Relaxed structures from a DFT study of N on O's site in amorphous In-Ga-Zn oxide (In:Ga:Zn = 3:1:2)

They can include metastable forms and reference structures, such as a clean host or a free molecule. Learned potentials proposed many of the starting structures, and made any amorphous part.

A periodic cell (Ga12In36NO95Zn24, charge +1), relaxed in r2SCAN:
168
Lattice="12.9333 0 0 0 12.9333 0 0 0 12.9333" pbc="T T T"
O 4.864 8.484 0.026
O 4.034 11.5 0.031
O 7.111 6.708 0.162
O 8.019 4.138 0.275
O 12.725 10.172 0.343
O 7.146 10.62 0.288
Ga 1.086 4.916 0.423
O 7.643 0.772 0.622
Zn 3.286 2.527 0.655
In 6.102 4.781 0.75
O 10.591 12.735 0.756
O 10.28 2.978 0.928
O 12.226 5.051 0.993
O 4.322 5.658 1.019
Zn 11.062 6.66 1.071
In 8.922 11.548 1.074
Zn 8.452 7.708 1.242
O 0.121 0.462 1.282
O 1.787 6.496 1.289
In 1.072 8.534 1.366
Zn 5.948 9.317 1.355
O 1.955 3.726 1.521
O 9.778 9.637 1.546
Ga 12.886 11.581 1.519
In 3.654 11.901 2.033
O 3.113 1.058 2.085
O 5.649 12.634 2.109
In 10.875 1.353 2.173
O 9.491 6.329 2.222
N 12.112 7.845 2.233
O 1.705 11.272 2.243
In 8.932 4.245 2.271
Ga 7.237 1.018 2.49
O 7.184 8.417 2.598
In 3.115 5.366 2.679
O 8.766 2.156 2.812
O 6.873 4.861 2.84
Ga 11.117 9.367 2.783
O 4.795 10.136 2.781
O 8.08 12.171 2.928
In 1.21 1.208 3.01
O 12.492 2.419 3.099
O 12.138 10.844 3.08
In 12.559 4.455 3.16
O 12.223 6.936 3.433
O 1.717 8.715 3.414
Zn 4.124 1.971 3.509
O 6.028 1.998 3.475
O 10.568 4.439 3.747
O 4.259 6.848 3.711
In 6.395 6.758 3.756
In 6.245 11.345 3.759
O 4.046 3.928 3.931
O 10.67 0.302 3.962
O 1.357 5.284 4.069
Zn 8.375 8.883 4.093
In 3.751 8.827 4.186
In 10.214 6.443 4.297
In 1.089 10.725 4.262
O 10.325 8.86 4.378
O 2.427 1.851 4.643
Zn 9.293 2.325 4.668
In 6.199 3.685 4.72
O 0.635 12.778 4.662
O 8.28 7.041 4.813
In 9.104 12.132 4.809
In 0.85 7.382 4.9
O 3.114 10.681 4.931
O 7.725 10.416 5.062
O 8.022 0.831 5.307
O 5.568 8.399 5.348
In 2.363 3.833 5.365
O 5.455 12.307 5.429
O 8.219 3.769 5.607
O 6.144 5.611 5.622
In 11.814 0.552 5.739
O 0.208 9.598 5.82
Zn 11.219 9.883 5.758
Zn 1.891 0.569 6.041
O 10.686 2.253 6.027
O 2.608 7.654 5.993
In 4.437 6.634 6.226
Ga 4.11 11.404 6.285
O 10.558 11.697 6.295
O 0.502 3.703 6.383
O 10.347 5.933 6.438
O 5.516 2.665 6.497
In 8.078 5.728 6.563
In 6.485 0.85 6.659
O 3.502 4.819 6.749
O 12.863 6.827 6.77
In 6.793 9.27 6.776
O 2.892 12.366 7.201
In 12.052 4.856 7.324
O 0.234 0.702 7.398
O 2.934 2.189 7.401
In 9.265 2.812 7.382
O 4.933 10.286 7.547
Zn 10.95 7.453 7.561
O 7.733 7.576 7.642
Ga 4.377 3.462 7.741
Zn 1.647 7.088 7.732
O 10.967 9.343 7.657
Zn 0.985 2.47 7.767
Zn 0.19 9.817 7.776
O 7.753 10.659 8.048
O 7.994 1.369 8.051
O 4.542 7.496 8.182
In 9.837 11.016 8.223
O 8.455 4.521 8.339
O 5.359 0.129 8.365
Ga 3.604 0.737 8.398
O 11.004 3.404 8.675
O 5.341 4.732 8.731
O 1.645 8.779 8.782
In 3.672 9.265 8.933
O 2.395 5.865 9.034
Zn 0.448 12.678 9.148
O 10.057 6.879 9.248
In 6.084 11.286 9.216
Ga 4.209 6.049 9.28
O 12.486 5.717 9.353
Ga 8.302 7.418 9.378
O 12.801 10.875 9.353
O 0.943 3.244 9.549
O 9.875 12.522 9.528
O 4.134 2.527 9.65
Zn 6.992 4.336 9.639
Zn 9.971 4.836 9.552
O 2.263 0.447 9.659
In 8.174 0.916 10.005
Ga 1.108 5.049 10.03
Zn 12.014 2.514 10.12
O 5.182 9.708 10.34
Zn 2.354 2.342 10.44
O 7.497 6.092 10.436
O 7.845 8.737 10.574
O 2.653 10.683 10.617
O 7.03 2.664 10.673
Zn 11.427 6.76 10.665
In 0.882 9.546 10.737
O 12.504 0.657 10.796
O 7.195 12.124 10.807
O 4.519 6.624 10.97
Ga 5.28 2.341 11.129
O 12.219 8.35 11.25
O 9.665 1.675 11.281
Zn 8.014 10.436 11.336
O 4.955 0.553 11.432
In 3.055 12.604 11.444
O 10.391 5.05 11.47
In 6.207 7.749 11.469
In 10.707 12.775 11.467
O 1.742 5.364 11.726
O 9.795 10.907 11.921
O 12.664 3.148 11.953
Zn 3.815 9.792 12.005
Zn 8.613 5.808 12.104
O 2.284 1.51 12.206
O 2.095 8.647 12.43
Zn 0.368 1.395 12.521
In 10.894 9.291 12.537
In 3.272 6.847 12.613
Zn 8.542 2.335 12.709
Ga 11.233 3.936 12.682
O 9.889 7.454 12.663
O 4.944 3.14 12.772
In 6.065 12.444 12.834

A periodic cell (Ga12In36NO95Zn24, charge +1), relaxed in HSE06:
168
Lattice="12.9333 0 0 0 12.9333 0 0 0 12.9333" pbc="T T T"
O 4.892 8.491 0.015
O 4.054 11.506 0.047
O 7.112 6.675 0.146
O 8.011 4.123 0.287
O 7.163 10.646 0.298
Ga 1.103 4.928 0.429
O 12.75 10.14 0.415
O 7.596 0.806 0.629
Zn 3.273 2.512 0.641
O 10.504 12.817 0.713
In 6.101 4.759 0.757
O 10.283 2.995 0.938
O 12.245 5.054 0.994
O 4.335 5.66 1.004
Zn 11.068 6.663 1.088
In 8.931 11.552 1.085
Zn 8.448 7.664 1.232
O 0.098 0.42 1.288
O 1.811 6.49 1.294
In 1.071 8.492 1.379
Zn 5.952 9.333 1.365
O 1.981 3.745 1.508
O 9.823 9.68 1.56
Ga 0.023 11.549 1.569
In 3.683 11.921 2.032
O 3.106 1.064 2.099
O 5.653 12.642 2.128
In 10.869 1.354 2.171
O 9.495 6.308 2.223
In 8.935 4.238 2.275
N 12.123 7.832 2.265
O 1.749 11.34 2.324
Ga 7.228 1.032 2.491
O 7.195 8.392 2.58
In 3.135 5.365 2.668
O 8.767 2.162 2.817
O 6.878 4.864 2.838
Ga 11.147 9.371 2.793
O 4.816 10.152 2.804
O 8.078 12.18 2.921
In 1.204 1.169 3.02
O 12.509 2.41 3.05
In 12.563 4.434 3.15
O 12.183 10.828 3.116
O 12.223 6.954 3.449
O 1.731 8.718 3.411
Zn 4.109 1.993 3.514
O 6.021 2.02 3.471
O 10.59 4.455 3.739
O 4.278 6.856 3.686
In 6.406 6.751 3.753
In 6.251 11.373 3.774
O 4.041 3.945 3.935
O 10.676 0.294 3.952
O 1.348 5.277 4.045
Zn 8.383 8.88 4.071
In 3.768 8.821 4.179
In 10.222 6.44 4.292
In 1.12 10.726 4.301
O 10.33 8.863 4.372
O 2.398 1.876 4.641
Zn 9.256 2.295 4.685
In 6.2 3.687 4.722
O 0.634 12.777 4.686
O 8.292 7.031 4.803
In 9.105 12.136 4.789
In 0.864 7.373 4.889
O 7.727 10.413 5.042
O 3.123 10.636 4.976
O 7.991 0.799 5.293
O 5.575 8.379 5.347
In 2.344 3.85 5.35
O 5.455 12.308 5.439
O 8.216 3.768 5.615
O 6.154 5.608 5.614
In 11.807 0.536 5.742
O 0.215 9.606 5.829
Zn 11.227 9.886 5.753
O 10.654 2.203 6.035
O 2.617 7.621 5.969
Zn 1.889 0.593 6.057
In 4.446 6.621 6.21
Ga 4.118 11.404 6.298
O 10.541 11.699 6.277
O 0.503 3.741 6.4
O 10.357 5.947 6.435
O 5.514 2.66 6.49
In 8.088 5.731 6.55
In 6.484 0.856 6.665
O 3.506 4.812 6.721
O 12.872 6.847 6.763
In 6.798 9.264 6.755
O 2.91 12.384 7.196
In 12.066 4.898 7.333
O 0.224 0.716 7.397
O 2.927 2.189 7.408
In 9.276 2.83 7.391
O 4.943 10.27 7.537
Zn 10.925 7.475 7.562
O 7.731 7.573 7.632
O 10.948 9.362 7.649
Ga 4.363 3.456 7.718
Zn 1.663 7.093 7.72
Zn 0.977 2.488 7.767
Zn 0.211 9.82 7.774
O 8.002 1.387 8.039
O 7.742 10.641 8.03
O 4.53 7.466 8.163
In 9.81 11.023 8.191
O 8.462 4.538 8.327
O 5.364 0.114 8.357
Ga 3.612 0.744 8.412
O 11.008 3.433 8.659
O 5.3 4.704 8.749
O 1.686 8.781 8.787
In 3.7 9.237 8.913
O 2.381 5.847 9.021
In 6.088 11.274 9.203
Zn 0.449 12.676 9.151
Ga 4.188 6.038 9.276
O 10.044 6.907 9.258
O 12.834 10.861 9.347
O 12.476 5.732 9.363
Ga 8.281 7.423 9.374
Zn 9.985 4.864 9.545
O 9.832 12.492 9.522
O 0.935 3.249 9.559
Zn 6.984 4.332 9.607
O 2.271 0.425 9.664
O 4.122 2.487 9.65
In 8.143 0.913 9.986
Ga 1.097 5.053 10.032
Zn 12.005 2.517 10.12
O 5.144 9.742 10.317
Zn 2.337 2.315 10.436
O 7.494 6.087 10.425
O 7.003 2.656 10.635
O 7.789 8.741 10.56
Zn 11.419 6.798 10.668
In 0.898 9.539 10.727
O 2.618 10.697 10.685
O 12.466 0.644 10.786
O 7.186 12.117 10.79
O 4.497 6.662 10.948
Ga 5.271 2.333 11.125
O 9.626 1.67 11.249
O 12.229 8.381 11.266
Zn 8.026 10.435 11.346
In 10.665 12.783 11.446
O 4.952 0.553 11.459
O 10.394 5.061 11.479
In 6.207 7.719 11.479
In 3.065 12.6 11.454
O 1.725 5.378 11.725
O 9.812 10.899 11.924
O 12.634 3.12 11.955
Zn 3.814 9.795 12.015
Zn 8.607 5.776 12.096
O 2.261 1.481 12.207
Zn 0.342 1.362 12.517
O 2.102 8.626 12.456
In 3.284 6.851 12.615
In 10.917 9.31 12.568
Zn 8.561 2.32 12.723
Ga 11.239 3.948 12.692
O 9.906 7.482 12.682
O 4.93 3.15 12.755
In 6.074 12.45 12.839

A periodic cell (Ga12In36NO95Zn24, net moment 1 μB), relaxed in r2SCAN:
168
Lattice="12.9333 0 0 0 12.9333 0 0 0 12.9333" pbc="T T T"
O 4.84 8.472 0.013
O 4.027 11.495 0
O 7.126 6.706 0.211
O 8.013 4.115 0.27
O 7.101 10.61 0.316
Ga 1.102 4.934 0.513
O 7.655 0.727 0.637
Zn 3.316 2.506 0.647
In 6.109 4.779 0.771
O 10.665 12.685 0.848
O 10.286 2.973 0.929
O 4.316 5.636 1.009
O 12.241 5.043 1.061
In 8.905 11.569 1.073
Zn 11.151 6.687 1.157
O 0.196 0.539 1.274
O 1.824 6.528 1.335
Zn 8.502 7.728 1.257
Ga 12.8 11.659 1.291
In 1.304 8.656 1.398
Zn 5.941 9.276 1.355
O 2.003 3.688 1.53
N 12.165 8.292 1.537
O 9.69 9.637 1.565
O 1.654 10.96 1.94
In 3.595 11.816 2.006
O 3.1 0.983 2.099
O 5.6 12.596 2.113
In 10.866 1.37 2.198
In 8.917 4.244 2.238
O 9.551 6.338 2.237
Ga 7.248 1.004 2.505
O 7.185 8.405 2.614
In 3.155 5.336 2.704
Ga 11.142 9.387 2.695
O 8.762 2.136 2.813
O 4.756 10.073 2.771
O 6.884 4.871 2.859
O 12.147 10.901 2.884
O 8.056 12.175 2.949
In 1.208 1.329 2.987
O 12.462 2.479 3.146
In 12.479 4.514 3.327
Zn 4.142 1.916 3.504
O 6.039 1.968 3.494
O 1.656 8.655 3.486
O 4.272 6.843 3.717
In 6.225 11.297 3.726
O 10.394 4.296 3.797
O 12.129 6.598 3.76
In 6.407 6.773 3.793
O 4.1 3.884 3.95
O 10.674 0.289 3.967
Zn 8.441 8.899 4.047
O 1.464 5.214 4.084
In 1.022 10.709 4.141
In 3.698 8.795 4.232
O 10.387 8.899 4.29
In 10.171 6.357 4.37
Zn 9.38 2.495 4.644
O 0.639 12.768 4.554
O 2.439 1.845 4.65
In 6.204 3.67 4.741
O 3.081 10.73 4.823
In 9.073 12.179 4.83
O 8.289 7.083 4.87
In 0.796 7.253 4.93
O 7.73 10.402 5.043
O 8.069 0.911 5.364
In 2.418 3.811 5.405
O 5.536 8.402 5.372
O 5.477 12.287 5.412
O 6.141 5.617 5.637
In 11.808 0.551 5.715
O 8.192 3.774 5.67
Zn 11.195 9.881 5.736
O 0.186 9.663 5.781
Zn 1.856 0.517 5.971
O 2.578 7.629 5.996
O 10.708 2.265 6.063
Ga 4.101 11.385 6.217
In 4.43 6.631 6.262
O 10.546 11.706 6.292
O 0.513 3.736 6.389
O 5.541 2.656 6.539
O 10.319 5.885 6.523
In 8.056 5.717 6.627
In 6.508 0.835 6.678
O 3.526 4.809 6.804
In 6.805 9.274 6.761
O 12.852 6.824 6.879
O 2.869 12.334 7.136
O 0.264 0.716 7.33
O 2.961 2.202 7.415
In 9.24 2.767 7.401
In 12.049 4.836 7.387
O 4.904 10.285 7.512
Zn 10.967 7.431 7.611
O 10.925 9.32 7.612
O 7.681 7.563 7.679
Zn 0.203 9.853 7.722
Zn 1.006 2.483 7.755
Ga 4.423 3.459 7.8
Zn 1.637 7.12 7.795
O 7.75 10.669 8.031
O 8.015 1.299 8.113
O 4.475 7.508 8.208
In 9.858 11.002 8.223
O 5.332 0.118 8.344
Ga 3.581 0.689 8.317
O 8.456 4.485 8.385
O 10.989 3.368 8.705
O 5.395 4.786 8.723
O 1.602 8.839 8.778
In 3.617 9.307 8.918
O 2.369 5.872 9.092
Zn 0.451 12.727 9.114
O 12.746 10.945 9.249
In 6.074 11.28 9.2
Ga 4.194 6.042 9.295
O 10.037 6.88 9.285
O 12.436 5.675 9.442
Ga 8.283 7.408 9.405
O 0.951 3.245 9.546
O 2.284 0.475 9.619
Zn 9.986 4.828 9.577
O 9.938 12.441 9.589
O 4.19 2.619 9.685
Zn 7.003 4.317 9.688
In 8.268 0.843 10.064
Zn 12.005 2.502 10.14
Ga 1.082 5.041 10.09
O 5.128 9.734 10.319
Zn 2.405 2.369 10.4
O 7.503 6.078 10.481
O 7.77 8.735 10.565
O 2.611 10.736 10.588
O 7.094 2.631 10.709
Zn 11.388 6.776 10.737
O 12.55 0.677 10.776
In 0.769 9.74 10.777
O 7.17 12.099 10.803
O 4.53 6.561 10.998
Ga 5.331 2.337 11.149
O 12.177 8.416 11.176
O 4.961 0.559 11.432
O 9.737 1.535 11.37
Zn 7.963 10.409 11.372
In 3.055 12.624 11.422
O 10.386 5.03 11.502
In 6.202 7.696 11.503
In 10.861 12.618 11.521
O 1.724 5.362 11.787
O 12.671 3.173 11.946
Zn 3.805 9.798 11.959
O 9.707 10.892 11.992
Zn 8.641 5.822 12.143
O 2.32 1.538 12.174
O 2.1 8.689 12.396
Zn 0.406 1.438 12.497
In 3.252 6.838 12.606
In 10.914 9.299 12.558
O 12.541 10.824 12.589
Zn 8.574 2.305 12.708
Ga 11.262 3.953 12.721
O 9.905 7.438 12.653
O 4.998 3.101 12.814
In 6.041 12.432 12.849

A periodic cell (Ga12In36NO95Zn24, net moment 1 μB), relaxed in HSE06:
168
Lattice="12.9333 0 0 0 12.9333 0 0 0 12.9333" pbc="T T T"
O 4.891 8.481 0.003
O 4.06 11.504 0.017
O 7.133 6.656 0.213
O 8.007 4.094 0.282
O 7.126 10.638 0.314
Ga 1.122 4.942 0.516
O 7.606 0.759 0.639
Zn 3.298 2.482 0.632
In 6.11 4.745 0.778
O 10.546 12.805 0.752
O 10.29 2.988 0.93
O 4.341 5.639 1.003
O 12.261 5.049 1.052
In 8.915 11.578 1.066
Zn 11.152 6.692 1.158
O 0.197 0.472 1.28
O 1.854 6.512 1.349
Zn 8.505 7.678 1.264
Ga 0.035 11.583 1.323
In 1.322 8.609 1.433
Zn 5.962 9.296 1.366
O 2.034 3.703 1.512
N 12.193 8.268 1.603
O 9.758 9.692 1.553
O 1.743 10.932 1.996
In 3.643 11.821 2.013
O 3.09 0.969 2.116
O 5.614 12.6 2.134
In 10.857 1.361 2.188
In 8.916 4.228 2.241
O 9.565 6.302 2.241
Ga 7.24 1.007 2.51
O 7.214 8.385 2.605
In 3.181 5.325 2.694
Ga 11.17 9.417 2.71
O 8.766 2.128 2.805
O 4.792 10.081 2.799
O 6.889 4.871 2.859
O 12.224 10.89 2.895
O 8.061 12.17 2.934
In 1.195 1.287 2.998
O 12.476 2.471 3.072
In 12.47 4.492 3.303
Zn 4.129 1.93 3.506
O 6.031 1.999 3.472
O 1.66 8.634 3.52
O 4.291 6.851 3.689
In 6.239 11.318 3.747
O 10.398 4.273 3.793
O 12.13 6.551 3.79
In 6.417 6.767 3.788
O 10.69 0.269 3.948
O 4.098 3.893 3.955
O 1.466 5.185 4.055
Zn 8.454 8.89 4.057
In 3.716 8.784 4.235
In 1.055 10.699 4.191
O 10.399 8.933 4.291
In 10.177 6.318 4.368
O 2.412 1.864 4.642
Zn 9.349 2.469 4.649
O 0.647 12.766 4.571
In 6.2 3.675 4.739
In 9.075 12.185 4.805
O 8.309 7.061 4.856
In 0.83 7.172 4.909
O 3.097 10.695 4.853
O 7.727 10.399 5.039
O 8.021 0.881 5.311
In 2.406 3.814 5.395
O 5.543 8.378 5.377
O 5.471 12.294 5.414
O 6.149 5.617 5.63
In 11.799 0.52 5.718
O 8.187 3.774 5.674
O 0.187 9.763 5.841
Zn 11.203 9.892 5.756
Zn 1.852 0.543 5.99
O 2.587 7.588 5.979
O 10.672 2.203 6.061
Ga 4.104 11.395 6.227
In 4.44 6.618 6.26
O 10.511 11.721 6.285
O 0.508 3.774 6.402
O 5.526 2.659 6.525
O 10.326 5.892 6.526
In 8.062 5.722 6.614
In 6.501 0.852 6.661
O 3.527 4.803 6.778
In 6.795 9.27 6.756
O 12.856 6.855 6.863
O 2.886 12.358 7.135
O 0.246 0.723 7.334
O 2.938 2.202 7.405
In 9.259 2.795 7.403
In 12.066 4.887 7.396
O 4.905 10.279 7.498
Zn 10.941 7.462 7.599
O 10.875 9.347 7.621
O 7.68 7.562 7.671
Zn 0.983 2.498 7.751
Ga 4.399 3.454 7.782
Zn 1.639 7.148 7.788
Zn 0.239 9.896 7.759
O 7.723 10.656 8.026
O 8.014 1.332 8.071
O 4.476 7.497 8.195
In 9.808 11.021 8.198
O 5.336 0.123 8.325
Ga 3.584 0.713 8.334
O 8.456 4.503 8.37
O 10.995 3.408 8.684
O 5.343 4.761 8.748
O 1.638 8.856 8.788
In 3.637 9.295 8.904
O 2.362 5.874 9.078
Zn 0.438 12.728 9.132
In 6.064 11.295 9.184
Ga 4.177 6.05 9.294
O 10.028 6.903 9.288
O 12.762 10.938 9.299
O 12.449 5.693 9.434
Ga 8.268 7.418 9.402
O 2.284 0.449 9.623
O 0.943 3.255 9.552
Zn 9.983 4.855 9.57
O 9.873 12.456 9.557
O 4.157 2.561 9.659
Zn 6.99 4.324 9.657
In 8.2 0.872 10.022
Zn 11.994 2.524 10.141
Ga 1.088 5.05 10.088
O 5.081 9.808 10.292
Zn 2.371 2.335 10.402
O 7.512 6.074 10.475
O 7.718 8.735 10.56
O 7.038 2.633 10.653
Zn 11.399 6.797 10.717
O 2.567 10.741 10.677
O 12.492 0.672 10.775
In 0.761 9.745 10.832
O 7.163 12.108 10.781
O 4.517 6.604 10.984
Ga 5.3 2.331 11.131
O 12.191 8.411 11.22
O 9.671 1.59 11.297
O 4.953 0.557 11.443
Zn 7.969 10.418 11.363
In 3.065 12.613 11.432
O 10.403 5.045 11.504
In 6.223 7.648 11.533
In 10.758 12.69 11.482
O 1.719 5.375 11.785
O 12.65 3.145 11.955
Zn 3.817 9.8 11.976
O 9.731 10.894 11.957
Zn 8.648 5.794 12.143
O 2.291 1.5 12.175
Zn 0.372 1.398 12.501
O 2.135 8.664 12.457
In 3.275 6.838 12.617
In 10.916 9.316 12.57
Zn 8.594 2.285 12.735
Ga 11.271 3.965 12.728
O 9.899 7.464 12.687
O 12.611 10.708 12.691
O 4.968 3.113 12.784
In 6.05 12.441 12.846

A periodic cell (Ga12In36NO95Zn24, charge -1), relaxed in r2SCAN:
168
Lattice="12.9333 0 0 0 12.9333 0 0 0 12.9333" pbc="T T T"
O 7.081 6.728 0.166
O 8.026 4.155 0.256
O 7.09 10.606 0.35
Ga 1.081 4.935 0.498
O 7.623 0.772 0.638
Zn 3.318 2.52 0.636
In 6.111 4.822 0.753
O 10.293 2.996 0.923
O 10.653 12.658 0.913
O 4.3 5.649 1.003
O 12.227 5.085 1.066
Zn 11.179 6.776 1.242
Zn 8.463 7.744 1.248
In 8.904 11.522 1.166
O 0.159 0.588 1.268
O 1.803 6.525 1.326
N 12.05 8.498 1.327
Zn 5.893 9.254 1.341
Ga 12.768 11.689 1.26
In 1.186 8.607 1.384
O 1.991 3.692 1.512
O 1.621 11.015 1.929
O 9.417 9.668 2.031
In 3.571 11.822 1.985
O 3.092 1.005 2.084
O 5.563 12.599 2.103
In 10.867 1.388 2.193
In 8.916 4.282 2.231
O 9.541 6.367 2.242
Ga 7.256 1.054 2.494
O 7.082 8.348 2.579
In 3.151 5.335 2.697
Ga 11.146 9.393 2.685
O 8.764 2.179 2.82
O 4.729 10.082 2.757
O 6.875 4.873 2.853
O 12.124 10.942 2.875
In 1.204 1.339 2.98
O 8.021 12.264 2.98
O 12.457 2.488 3.178
In 12.474 4.519 3.333
Zn 4.146 1.912 3.491
O 6.044 1.942 3.537
O 1.64 8.664 3.458
O 4.252 6.826 3.747
In 6.214 11.304 3.699
O 10.379 4.327 3.801
O 12.147 6.557 3.762
In 6.409 6.78 3.809
Zn 8.526 8.969 3.84
O 4.114 3.875 3.937
O 10.652 0.348 3.989
O 1.483 5.205 4.079
In 1.011 10.728 4.103
In 3.682 8.798 4.206
O 10.509 8.797 4.331
In 10.178 6.428 4.369
O 2.448 1.842 4.646
Zn 9.442 2.566 4.634
O 0.634 12.787 4.551
In 6.214 3.666 4.748
O 3.078 10.734 4.82
In 9.066 12.205 4.844
O 8.284 7.156 4.857
In 0.788 7.263 4.915
O 7.765 10.394 4.965
In 2.434 3.811 5.395
O 5.517 8.413 5.358
O 5.512 12.267 5.423
O 8.14 0.954 5.47
O 6.149 5.617 5.64
In 11.813 0.587 5.714
O 8.197 3.785 5.667
Zn 11.213 9.885 5.728
O 0.214 9.684 5.762
Zn 1.866 0.507 5.964
O 2.564 7.629 5.989
O 10.746 2.332 6.089
In 4.421 6.635 6.236
Ga 4.12 11.366 6.21
O 10.563 11.719 6.292
O 0.538 3.738 6.394
O 10.316 5.89 6.512
O 5.583 2.64 6.562
In 8.074 5.734 6.606
In 6.531 0.805 6.718
In 6.871 9.27 6.669
O 3.555 4.794 6.793
O 12.847 6.809 6.861
O 2.895 12.333 7.124
O 0.28 0.737 7.32
O 2.993 2.192 7.42
In 9.205 2.739 7.39
In 12.02 4.803 7.352
O 4.934 10.267 7.498
Zn 10.996 7.432 7.596
O 10.956 9.319 7.603
O 7.688 7.572 7.657
Zn 0.243 9.885 7.684
Zn 1.043 2.492 7.757
Ga 4.448 3.449 7.801
Zn 1.621 7.117 7.782
O 7.78 10.68 7.961
O 8.043 1.255 8.175
O 4.476 7.485 8.19
In 9.89 10.988 8.22
Ga 3.609 0.671 8.317
O 5.354 0.075 8.369
O 8.447 4.477 8.369
O 10.968 3.364 8.716
O 5.399 4.774 8.741
O 1.618 8.848 8.747
In 3.636 9.291 8.885
O 2.365 5.863 9.07
Zn 0.451 12.775 9.117
O 12.776 10.986 9.19
In 6.125 11.209 9.193
Ga 4.188 6.032 9.284
O 10.036 6.879 9.257
O 12.441 5.656 9.401
Ga 8.289 7.43 9.383
O 2.302 0.481 9.612
O 0.968 3.24 9.551
Zn 9.968 4.835 9.565
O 4.22 2.602 9.691
Zn 7.017 4.323 9.699
O 9.923 12.306 9.705
In 8.297 0.787 10.121
Zn 12.001 2.526 10.143
Ga 1.082 5.038 10.075
O 5.13 9.683 10.31
Zn 2.432 2.373 10.393
O 7.505 6.104 10.457
O 7.75 8.78 10.504
O 2.643 10.748 10.55
O 7.127 2.631 10.729
Zn 11.419 6.78 10.677
In 0.786 9.786 10.721
O 12.54 0.721 10.755
O 7.174 12.043 10.822
O 4.509 6.56 10.988
O 12.165 8.467 10.99
Ga 5.36 2.34 11.161
O 9.753 1.464 11.43
Zn 8.023 10.382 11.439
In 3.069 12.633 11.415
O 4.976 0.57 11.457
O 10.401 5.079 11.485
In 6.174 7.731 11.451
In 10.929 12.543 11.586
O 1.705 5.386 11.774
Zn 3.766 9.797 11.947
O 12.671 3.22 11.955
Zn 8.652 5.896 12.131
O 2.32 1.545 12.167
O 9.732 10.809 12.164
O 2.05 8.706 12.386
O 12.559 11.053 12.436
Zn 0.401 1.467 12.48
In 11.056 9.257 12.535
In 3.232 6.86 12.602
Zn 8.572 2.331 12.701
Ga 11.256 4.006 12.726
O 9.829 7.504 12.68
O 5 3.13 12.808
O 4.802 8.475 12.917
O 4.017 11.491 12.916
In 6.048 12.422 12.862
